Relaxed structures: GaAs0.4375Sb0.5625/AlAs on In0.125Al0.875As(110)

Each layer is strained to the substrate's lattice, and an alloy is one quasirandom cell.

Bulk GaAs0.4375Sb0.5625, strained in its (110) plane (7 As, 16 Ga and 9 Sb atoms), relaxed in r2SCAN+rVV10:
32
Lattice="8.0865 0 0 0 11.436 0 0 0 8.5339" pbc="T T T"
As 1.999 4.3 1.134
Sb 6.077 4.283 1.116
As 2.007 9.949 1.096
As 6.086 9.963 1.123
Ga 4.039 11.279 1.086
Ga 3.938 5.744 1.187
Ga 0.095 5.772 1.173
Ga 0.014 11.359 1.163
Ga 1.94 2.857 3.099
Ga 6.061 8.517 3.102
As 0.053 1.34 3.164
Sb 4.019 1.348 3.174
Ga 6.175 2.738 3.192
As 0.027 7.194 3.162
As 4.011 7.187 3.162
Ga 2.02 8.605 3.184
Ga 0.105 0.016 5.226
Ga 0.005 5.88 5.22
Ga 4.038 5.851 5.208
Sb 2.005 4.285 5.295
Sb 6.083 4.291 5.267
As 1.997 9.947 5.285
Sb 6.075 9.955 5.307
Ga 3.925 11.381 5.329
Sb 0.034 1.358 7.49
Sb 4.005 1.367 7.505
Ga 6.068 2.896 7.456
Sb 0.028 7.153 7.495
Sb 4.013 7.158 7.494
Ga 2.004 8.761 7.459
Ga 2.012 3 7.594
Ga 6.079 8.677 7.593

Bulk AlAs, strained in its (110) plane (AlAs), relaxed in r2SCAN+rVV10:
{"group": "Imm2", "cell": {"a": 3.985, "b": 4.043, "c": 5.718}, "sites": [["Al", "2a", 0, 0, 0.251], ["As", "2b", 0, 0.5, 0.499]]}

A superlattice of the two layers (32 Al, 46 As, 32 Ga and 18 Sb atoms), relaxed in r2SCAN:
128
Lattice="8.0865 0 0 0 11.436 0 0 0 33.0092" pbc="T T T"
As 1.997 4.318 1.042
As 6.084 9.966 1.038
Ga 4.042 11.325 0.968
Sb 6.079 4.3 1.079
Ga 0.085 5.821 1.075
Ga 3.948 5.781 1.113
As 2.006 9.962 1.067
Ga 0.006 11.399 1.074
Ga 1.942 2.906 3.036
As 0.057 1.37 3.095
Sb 4.016 1.374 3.09
As 0.031 7.224 3.093
As 4.01 7.217 3.103
Ga 6.062 8.558 3.051
Ga 6.176 2.77 3.163
Ga 2.023 8.647 3.164
Ga 4.04 5.88 5.148
Ga 0.108 0.053 5.163
Sb 2.007 4.312 5.243
Sb 6.083 4.316 5.241
Ga 0.005 5.907 5.153
As 2 9.983 5.256
Sb 6.077 9.991 5.256
Ga 3.927 11.42 5.261
Sb 0.037 1.39 7.432
Sb 4.007 1.4 7.447
Ga 6.072 2.928 7.437
Sb 0.03 7.179 7.435
Sb 4.016 7.188 7.435
Ga 2.006 8.792 7.425
Ga 2.014 3.032 7.546
Ga 6.083 8.707 7.542
As 2.001 4.333 9.617
Sb 6.077 4.31 9.636
As 2.01 9.986 9.591
As 6.084 10 9.602
Ga 4.04 11.32 9.57
Ga 0.014 11.391 9.637
Ga 0.094 5.804 9.654
Ga 3.94 5.778 9.661
As 0.054 1.373 11.639
Ga 1.94 2.892 11.585
As 0.03 7.234 11.639
As 4.013 7.226 11.63
Ga 6.063 8.552 11.581
Sb 4.016 1.378 11.672
Ga 6.175 2.767 11.723
Ga 2.023 8.645 11.681
Ga 0.102 0.056 13.701
Ga 0 5.931 13.699
Ga 4.043 5.88 13.662
Sb 1.999 4.329 13.773
Sb 6.088 4.326 13.803
As 1.997 9.98 13.794
Sb 6.083 9.983 13.79
Ga 3.936 11.411 13.833
Sb 0.019 1.398 15.959
Sb 4.024 1.408 16.012
Ga 6.07 2.975 16.042
Sb 0.015 7.155 15.999
Sb 4.029 7.159 15.951
Ga 2.013 8.766 15.957
Ga 2.016 3.013 16.054
Ga 6.073 8.71 16.078
As 2.023 4.276 18.149
As 6.061 4.27 18.123
Al 4.039 5.662 18.142
As 2.023 9.993 18.1
Al 0.002 5.648 18.166
As 6.062 10.006 18.154
Al 0.005 11.374 18.163
Al 4.037 11.379 18.195
As 4.043 1.414 20.145
As 8.084 1.411 20.122
Al 2.021 2.81 20.116
Al 6.063 2.817 20.103
As 4.044 7.123 20.113
As 8.083 7.124 20.122
Al 2.02 8.524 20.077
Al 6.064 8.529 20.111
As 2.02 4.265 22.101
As 6.064 4.266 22.09
Al 4.041 5.681 22.105
Al 8.085 5.681 22.11
As 2.02 9.976 22.075
As 6.064 9.979 22.101
Al 4.041 11.393 22.115
Al 8.086 11.395 22.105
As 0 1.402 24.096
As 4.04 1.403 24.097
Al 2.02 2.823 24.094
Al 6.063 2.82 24.079
As 4.041 7.125 24.096
As 8.086 7.125 24.096
Al 2.019 8.543 24.079
Al 6.064 8.541 24.095
As 2.019 4.267 26.085
As 6.064 4.268 26.062
Al 4.041 5.683 26.089
Al 8.085 5.684 26.085
As 2.02 9.978 26.077
As 6.064 9.98 26.087
Al -0.001 11.398 26.09
Al 4.041 11.396 26.082
Al 6.063 2.828 28.047
As 4.043 1.411 28.06
As 8.084 1.408 28.08
Al 2.021 2.824 28.076
As 4.044 7.119 28.088
As 8.083 7.118 28.081
Al 2.02 8.532 28.071
Al 6.064 8.541 28.082
As 6.061 4.263 30.036
Al 4.034 11.399 30.04
As 2.023 4.262 30.073
Al 0.002 5.673 30.074
Al 4.04 5.684 30.091
As 2.023 9.985 30.051
As 6.061 9.989 30.068
Al 0.006 11.393 30.069
As 4.022 1.388 32.029
Al 6.065 2.753 31.969
As 0.013 7.157 32.033
As 0.019 1.387 32.069
Al 2.018 2.836 32.073
As 4.03 7.152 32.074
Al 6.07 8.541 32.057
Al 2.017 8.561 32.052
